Relaxed structures: Im-3m Na(110) on Fd-3m MgCu2(110)

11 cells of Na(110) on 4 of MgCu2(110), with [1-13] along [001]; the film is strained by +0.0% and +0.0% in the plane and +0.2% along its normal. The learned potential PET-MAD placed the film on the substrate, for up to three pairs of terminations. DFT then relaxed up to 6 Å on each side of the interface, with the rest of the substrate held and the rest of the film rigid, and the same atoms of each slab alone.

The interface (Cu80Mg40Na44), relaxed in r2SCAN+rVV10:
164
Lattice="0 6.9397 0 -19.6285 0 0 0 0 34.56" pbc="T T F"
Cu -18.401 0.869 6.629
Cu -15.947 0.869 6.631
Cu -13.494 0.869 6.629
Cu -11.04 0.869 6.631
Cu -8.587 0.869 6.629
Cu -6.133 0.869 6.631
Cu -3.679 0.869 6.629
Cu -1.226 0.869 6.631
Mg -17.177 3.375 6.552
Mg -12.27 3.375 6.552
Mg -7.363 3.375 6.552
Mg -2.456 3.375 6.552
Mg -14.725 5.298 6.55
Mg -9.818 5.298 6.55
Mg -4.91 5.298 6.55
Mg -0.003 5.298 6.55
Cu -14.722 2.699 7.557
Cu -9.815 2.699 7.557
Cu -4.908 2.699 7.557
Cu -0.001 2.699 7.557
Cu -17.176 5.976 7.556
Cu -12.269 5.976 7.556
Cu -7.362 5.976 7.556
Cu -2.455 5.976 7.556
Mg -14.721 0.021 8.944
Mg -9.814 0.021 8.944
Mg -4.907 0.021 8.944
Mg 0 0.021 8.944
Mg -17.174 1.711 8.946
Mg -12.267 1.711 8.946
Mg -7.36 1.711 8.946
Mg -2.453 1.711 8.946
Cu -18.403 4.339 8.891
Cu -15.95 4.338 8.889
Cu -13.496 4.339 8.891
Cu -11.043 4.338 8.889
Cu -8.589 4.339 8.891
Cu -6.136 4.338 8.889
Cu -3.682 4.339 8.891
Cu -1.228 4.338 8.889
Cu -14.722 2.602 10.077
Cu -9.815 2.602 10.077
Cu -4.908 2.602 10.077
Cu -0.001 2.602 10.077
Cu -17.176 6.073 10.077
Cu -12.268 6.073 10.077
Cu -7.361 6.073 10.077
Cu -2.454 6.073 10.077
Cu -18.402 0.868 11.306
Cu -15.948 0.868 11.306
Cu -13.495 0.868 11.306
Cu -11.041 0.868 11.306
Cu -8.588 0.868 11.306
Cu -6.134 0.868 11.306
Cu -3.68 0.868 11.306
Cu -1.227 0.868 11.306
Mg -17.175 3.47 11.306
Mg -12.268 3.47 11.306
Mg -7.361 3.47 11.306
Mg -2.454 3.47 11.306
Mg -14.721 5.205 11.306
Mg -9.814 5.205 11.306
Mg -4.907 5.205 11.306
Mg 0 5.205 11.306
Cu -14.72 2.604 12.529
Cu -9.814 2.615 12.517
Cu -4.908 2.606 12.535
Cu -0.003 2.61 12.518
Cu -17.171 6.063 12.526
Cu -12.275 6.074 12.529
Cu -7.351 6.067 12.523
Cu -2.46 6.064 12.525
Mg -9.814 0.037 13.724
Mg -0.003 0.009 13.736
Cu -11.041 4.351 13.744
Mg -4.908 0.003 13.78
Mg -17.171 1.72 13.761
Mg -12.275 1.726 13.755
Mg -7.353 1.739 13.756
Mg -2.46 1.73 13.763
Cu -18.399 4.33 13.761
Cu -15.949 4.324 13.768
Cu -13.495 4.338 13.768
Cu -8.586 4.347 13.756
Cu -6.131 4.34 13.78
Cu -3.683 4.334 13.779
Cu -1.231 4.335 13.765
Mg -14.721 6.939 13.768
Cu -19.624 2.574 14.943
Cu -9.837 2.599 14.943
Cu -14.724 2.568 14.968
Cu -4.902 2.588 14.982
Cu -17.167 6.07 14.963
Cu -12.254 6.099 14.973
Cu -7.355 6.109 14.954
Cu -2.47 6.089 14.96
Mg -9.815 5.305 16.141
Cu -18.407 0.827 16.218
Cu -8.605 0.916 16.198
Cu -1.22 0.852 16.212
Mg -7.369 3.446 16.233
Mg -12.262 3.463 16.188
Mg -19.625 5.244 16.179
Mg -14.726 5.206 16.226
Cu -15.948 0.833 16.284
Cu -13.478 0.853 16.254
Cu -11.035 0.898 16.306
Cu -6.153 0.894 16.271
Cu -3.678 0.875 16.292
Mg -17.172 3.366 16.281
Mg -2.453 3.4 16.276
Mg -4.918 5.272 16.307
Cu -19.623 2.718 17.29
Cu -14.664 2.673 17.327
Cu -4.932 2.763 17.345
Cu -9.818 2.874 17.282
Cu -17.157 5.862 17.322
Cu -12.281 5.939 17.34
Cu -2.429 5.927 17.314
Cu -7.436 5.999 17.311
Na -14.609 0.02 18.945
Na -5.009 0.393 18.995
Na -17.749 1.144 19.018
Na -12.068 2.044 19
Na -1.661 1.111 19.102
Na -8.308 1.276 19.064
Na -10.139 5.298 19.224
Na -19.405 4.781 19.279
Na -15.963 3.969 19.412
Na -6.76 4.229 19.375
Na -3.286 4.17 19.427
Na -13.071 4.601 21.661
Na -11.292 0.565 22.134
Na -14.813 1.589 22.11
Na -9.491 3.536 22.108
Na -7.746 6.706 22.131
Na -18.43 2.279 22.166
Na -5.845 2.887 22.22
Na -16.728 5.566 22.185
Na -4.187 6.274 22.241
Na -2.308 2.585 22.329
Na -0.685 5.97 22.26
Na -17.566 0.068 25.125
Na -1.507 0.699 25.125
Na -5.076 1.33 25.125
Na -8.644 1.961 25.125
Na -12.213 2.592 25.125
Na -15.782 3.223 25.125
Na -19.351 3.853 25.125
Na -3.291 4.484 25.125
Na -6.86 5.115 25.125
Na -10.429 5.746 25.125
Na -13.998 6.377 25.125
Na -7.752 0.072 28.085
Na -11.321 0.703 28.085
Na -14.89 1.334 28.085
Na -18.458 1.965 28.085
Na -2.399 2.596 28.085
Na -5.968 3.227 28.085
Na -9.536 3.857 28.085
Na -13.105 4.488 28.085
Na -16.674 5.119 28.085
Na -0.614 5.75 28.085
Na -4.183 6.381 28.085

The strained slab of Im-3m Na(110) alone (Na44), relaxed in r2SCAN+rVV10:
44
Lattice="0 6.9397 0 -19.6285 0 0 0 0 22.4" pbc="T T F"
Na -17.6 0.031 6.826
Na -1.512 0.694 6.81
Na -5.097 1.366 6.794
Na -8.651 1.992 6.804
Na -12.19 2.581 6.817
Na -15.762 3.179 6.807
Na -19.322 3.802 6.795
Na -3.286 4.482 6.786
Na -6.871 5.145 6.812
Na -10.424 5.763 6.791
Na -14.028 6.349 6.817
Na -7.751 0.084 9.707
Na -11.317 0.699 9.711
Na -14.899 1.315 9.722
Na -18.457 1.959 9.713
Na -2.396 2.599 9.703
Na -5.965 3.229 9.697
Na -9.527 3.868 9.708
Na -13.116 4.477 9.711
Na -16.683 5.1 9.695
Na -0.614 5.751 9.698
Na -4.187 6.385 9.693
Na -17.573 0.071 12.653
Na -1.513 0.702 12.653
Na -5.082 1.333 12.653
Na -8.651 1.963 12.653
Na -12.22 2.594 12.653
Na -15.789 3.225 12.653
Na -19.357 3.856 12.653
Na -3.298 4.487 12.653
Na -6.867 5.118 12.653
Na -10.435 5.749 12.653
Na -14.004 6.38 12.653
Na -7.759 0.075 15.614
Na -11.327 0.706 15.614
Na -14.896 1.337 15.614
Na -18.465 1.968 15.614
Na -2.405 2.598 15.614
Na -5.974 3.229 15.614
Na -9.543 3.86 15.614
Na -13.112 4.491 15.614
Na -16.681 5.122 15.614
Na -0.621 5.753 15.614
Na -4.19 6.384 15.614

The interface (Cu80Mg40Na44), relaxed in r2SCAN+rVV10:
164
Lattice="0 6.9397 0 -19.6285 0 0 0 0 35.84" pbc="T T F"
Cu -17.177 6.178 6.727
Cu -12.27 6.178 6.727
Cu -7.363 6.178 6.727
Cu -2.455 6.178 6.727
Mg -17.177 1.793 7.79
Mg -12.269 1.793 7.79
Mg -7.362 1.793 7.79
Mg -2.455 1.793 7.79
Mg -14.723 6.864 7.78
Mg -9.816 6.864 7.78
Mg -4.909 6.864 7.78
Mg -0.002 6.864 7.78
Cu -18.4 4.333 7.862
Cu -15.947 4.334 7.862
Cu -13.493 4.333 7.862
Cu -11.04 4.334 7.862
Cu -8.585 4.333 7.862
Cu -6.133 4.334 7.862
Cu -3.678 4.333 7.862
Cu -1.226 4.334 7.862
Cu -14.722 2.546 8.896
Cu -9.815 2.546 8.896
Cu -4.908 2.546 8.896
Cu -0.001 2.546 8.896
Cu -17.176 6.081 9.041
Cu -12.268 6.081 9.041
Cu -7.361 6.081 9.041
Cu -2.454 6.081 9.041
Cu -18.409 0.878 10.216
Cu -15.944 0.88 10.218
Cu -13.501 0.878 10.216
Cu -11.037 0.88 10.218
Cu -8.594 0.878 10.216
Cu -6.13 0.88 10.218
Cu -3.687 0.878 10.216
Cu -1.223 0.88 10.218
Mg -17.174 3.46 10.234
Mg -12.267 3.46 10.234
Mg -7.36 3.46 10.234
Mg -2.453 3.46 10.234
Mg -14.721 5.184 10.254
Mg -9.814 5.184 10.254
Mg -4.907 5.184 10.254
Mg 0 5.184 10.254
Cu -14.722 2.612 11.408
Cu -9.814 2.612 11.408
Cu -4.907 2.612 11.408
Cu 0 2.612 11.408
Cu -17.177 6.087 11.445
Cu -12.269 6.087 11.445
Cu -7.362 6.087 11.445
Cu -2.455 6.087 11.445
Mg -14.721 0 12.642
Mg -9.814 0 12.642
Mg -4.907 0 12.642
Mg 0 0 12.642
Mg -17.175 1.735 12.642
Mg -12.268 1.735 12.642
Mg -7.361 1.735 12.642
Mg -2.454 1.735 12.642
Cu -18.402 4.337 12.642
Cu -15.948 4.337 12.642
Cu -13.495 4.337 12.642
Cu -11.041 4.337 12.642
Cu -8.588 4.337 12.642
Cu -6.134 4.337 12.642
Cu -3.68 4.337 12.642
Cu -1.227 4.337 12.642
Cu -14.725 2.602 13.893
Cu -9.817 2.606 13.895
Cu -4.9 2.595 13.888
Cu 0 2.608 13.9
Cu -17.177 6.079 13.871
Cu -12.267 6.089 13.857
Cu -7.367 6.086 13.862
Cu -2.445 6.076 13.867
Mg -14.725 5.173 15.046
Mg -4.898 5.17 15.036
Cu -18.397 0.886 15.106
Cu -15.948 0.874 15.107
Cu -13.496 0.884 15.108
Cu -11.041 0.883 15.117
Cu -8.593 0.887 15.113
Cu -6.133 0.878 15.098
Cu -3.674 0.862 15.101
Cu -1.223 0.883 15.107
Mg -17.181 3.478 15.099
Mg -12.264 3.467 15.083
Mg -7.367 3.465 15.073
Mg -2.446 3.461 15.109
Mg -9.815 5.197 15.081
Mg 0 5.162 15.065
Cu -17.184 6.071 16.298
Cu -12.261 6.075 16.263
Cu -7.378 6.092 16.279
Cu -2.434 6.052 16.29
Cu -4.888 2.54 16.423
Cu -14.731 2.563 16.433
Cu -9.823 2.555 16.441
Cu -19.616 2.571 16.462
Cu -6.121 4.336 17.39
Mg -0.005 6.867 17.432
Mg -17.129 1.828 17.524
Mg -7.345 1.788 17.533
Mg -2.473 1.761 17.532
Cu -13.501 4.35 17.456
Cu -11.045 4.345 17.493
Cu -8.574 4.323 17.477
Cu -3.692 4.335 17.506
Cu -15.945 4.363 17.518
Mg -14.717 6.821 17.478
Mg -4.913 6.845 17.46
Mg -12.297 1.829 17.556
Cu -1.226 4.314 17.593
Cu -18.406 4.359 17.596
Mg -9.8 6.875 17.593
Cu -7.3 6.134 18.624
Cu -12.255 6.244 18.587
Cu -2.47 6.204 18.635
Cu -17.231 6.343 18.638
Na -19.445 2.209 19.741
Na -6.181 3.785 20.129
Na -9.753 4.48 20.134
Na -2.883 3.587 20.242
Na -15.084 1.123 20.276
Na -16.727 4.217 20.349
Na -13.383 4.388 20.345
Na -0.186 5.694 20.334
Na -4.543 0.085 20.553
Na -8.096 0.84 20.728
Na -11.489 1.099 20.678
Na -17.67 0.358 22.728
Na -1.737 1.059 22.919
Na -6.95 5.524 23.196
Na -19.45 4.038 23.312
Na -14.11 6.613 23.302
Na -5.312 1.895 23.365
Na -8.906 2.503 23.442
Na -12.422 2.94 23.427
Na -3.379 4.905 23.364
Na -10.54 6.066 23.359
Na -15.88 3.422 23.451
Na -7.91 0.424 26.271
Na -11.478 1.055 26.271
Na -15.047 1.686 26.271
Na -18.616 2.317 26.271
Na -2.556 2.948 26.271
Na -6.125 3.579 26.271
Na -9.694 4.21 26.271
Na -13.263 4.84 26.271
Na -16.831 5.471 26.271
Na -0.772 6.102 26.271
Na -4.341 6.733 26.271
Na -17.724 0.428 29.232
Na -1.664 1.059 29.232
Na -5.233 1.69 29.232
Na -8.801 2.321 29.232
Na -12.37 2.952 29.232
Na -15.939 3.583 29.232
Na -19.508 4.214 29.232
Na -3.448 4.845 29.232
Na -7.017 5.475 29.232
Na -10.586 6.106 29.232
Na -14.155 6.737 29.232

The interface (Cu80Mg40Na44), relaxed in r2SCAN+rVV10:
164
Lattice="0 6.9397 0 -19.6285 0 0 0 0 35.84" pbc="T T F"
Cu -14.72 2.476 6.874
Cu -9.813 2.476 6.874
Cu -4.905 2.476 6.874
Cu 0.002 2.476 6.874
Cu -17.181 6.202 6.875
Cu -12.274 6.202 6.875
Cu -7.367 6.202 6.875
Cu -2.459 6.202 6.875
Mg -17.176 1.786 7.933
Mg -12.269 1.786 7.933
Mg -7.362 1.786 7.933
Mg -2.455 1.786 7.933
Mg -14.724 6.888 7.93
Mg -9.816 6.888 7.93
Mg -4.909 6.888 7.93
Mg -0.002 6.888 7.93
Cu -18.402 4.339 7.977
Cu -15.95 4.337 7.974
Cu -13.495 4.339 7.977
Cu -11.043 4.337 7.974
Cu -8.588 4.339 7.977
Cu -6.136 4.337 7.974
Cu -3.681 4.339 7.977
Cu -1.229 4.337 7.974
Cu -14.723 2.605 9.2
Cu -9.816 2.605 9.2
Cu -4.908 2.605 9.2
Cu -0.001 2.605 9.2
Cu -17.174 6.072 9.201
Cu -12.267 6.072 9.201
Cu -7.36 6.072 9.201
Cu -2.453 6.072 9.201
Cu -18.403 0.868 10.411
Cu -15.948 0.869 10.413
Cu -13.496 0.868 10.411
Cu -11.041 0.869 10.413
Cu -8.588 0.868 10.411
Cu -6.134 0.869 10.413
Cu -3.681 0.868 10.411
Cu -1.227 0.869 10.413
Mg -17.176 3.47 10.421
Mg -12.269 3.47 10.421
Mg -7.362 3.47 10.421
Mg -2.455 3.47 10.421
Mg -14.722 5.202 10.422
Mg -9.815 5.202 10.422
Mg -4.908 5.202 10.422
Mg -0.001 5.202 10.422
Cu -14.722 2.599 11.627
Cu -9.815 2.599 11.627
Cu -4.908 2.599 11.627
Cu 0 2.599 11.627
Cu -17.177 6.076 11.627
Cu -12.269 6.076 11.627
Cu -7.362 6.076 11.627
Cu -2.455 6.076 11.627
Mg -14.721 0 12.838
Mg -9.814 0 12.838
Mg -4.907 0 12.838
Mg 0 0 12.838
Mg -17.175 1.735 12.838
Mg -12.268 1.735 12.838
Mg -7.361 1.735 12.838
Mg -2.454 1.735 12.838
Cu -18.402 4.337 12.838
Cu -15.948 4.337 12.838
Cu -13.495 4.337 12.838
Cu -11.041 4.337 12.838
Cu -8.588 4.337 12.838
Cu -6.134 4.337 12.838
Cu -3.68 4.337 12.838
Cu -1.227 4.337 12.838
Cu -14.705 2.611 14.092
Cu -9.819 2.605 14.106
Cu -4.909 2.593 14.09
Cu -0.008 2.608 14.089
Cu -17.173 6.082 14.09
Cu -12.262 6.069 14.106
Cu -7.376 6.063 14.092
Cu -2.445 6.067 14.089
Mg -17.167 3.512 15.22
Mg -7.378 3.489 15.248
Mg -2.446 3.479 15.23
Mg -14.703 5.185 15.248
Mg -4.915 5.164 15.221
Mg -0.006 5.198 15.232
Cu -6.129 0.835 15.271
Cu -3.672 0.849 15.278
Cu -18.409 0.887 15.277
Cu -15.952 0.899 15.271
Cu -13.491 0.872 15.302
Cu -11.041 0.867 15.318
Cu -8.591 0.863 15.302
Cu -1.226 0.869 15.296
Mg -12.259 3.498 15.281
Mg -9.822 5.176 15.281
Cu -4.897 2.465 16.617
Cu -0.006 2.54 16.621
Cu -14.734 2.569 16.628
Cu -7.346 6.104 16.628
Cu -2.445 6.138 16.622
Cu -17.185 6.209 16.617
Cu -9.811 2.558 16.662
Cu -12.271 6.116 16.662
Cu -3.69 4.292 17.521
Cu -18.391 4.386 17.523
Mg -12.283 1.791 17.626
Mg -7.307 1.756 17.569
Mg -17.231 1.873 17.613
Cu -6.126 4.269 17.588
Cu -1.226 4.34 17.596
Cu -15.956 4.403 17.586
Mg -4.844 6.798 17.62
Mg -14.776 6.914 17.571
Mg -9.8 6.883 17.624
Mg -2.435 1.839 17.655
Cu -13.497 4.329 17.702
Cu -8.584 4.345 17.702
Mg -0.02 6.843 17.659
Cu -11.04 4.338 17.773
Na -4.95 2.427 19.847
Na -17.16 6.22 19.845
Na -15.232 2.894 19.917
Na -6.84 5.77 19.924
Na -19.26 3.481 19.976
Na -2.826 5.079 20.013
Na -8.886 2.494 20.09
Na -13.19 6.191 20.092
Na -12.014 2.93 20.49
Na -10.054 5.769 20.498
Na -1.286 0.841 20.602
Na -7.471 0.418 23.034
Na -14.565 1.344 23.042
Na -18.109 1.958 22.963
Na -5.73 3.607 23.047
Na -16.277 5.075 23.038
Na -3.939 6.719 22.986
Na -2.195 2.925 23.114
Na -0.196 5.744 23.087
Na -11.019 0.882 23.184
Na -9.212 4.046 23.291
Na -12.799 4.65 23.299
Na -17.268 0.241 26.086
Na -1.209 0.872 26.086
Na -4.778 1.502 26.086
Na -8.347 2.133 26.086
Na -11.915 2.764 26.086
Na -15.484 3.395 26.086
Na -19.053 4.026 26.086
Na -2.993 4.657 26.086
Na -6.562 5.288 26.086
Na -10.131 5.919 26.086
Na -13.7 6.55 26.086
Na -7.454 0.245 29.046
Na -11.023 0.876 29.046
Na -14.592 1.506 29.046
Na -18.16 2.137 29.046
Na -2.101 2.768 29.046
Na -5.67 3.399 29.046
Na -9.238 4.03 29.046
Na -12.807 4.661 29.046
Na -16.376 5.292 29.046
Na -0.316 5.923 29.046
Na -3.885 6.554 29.046
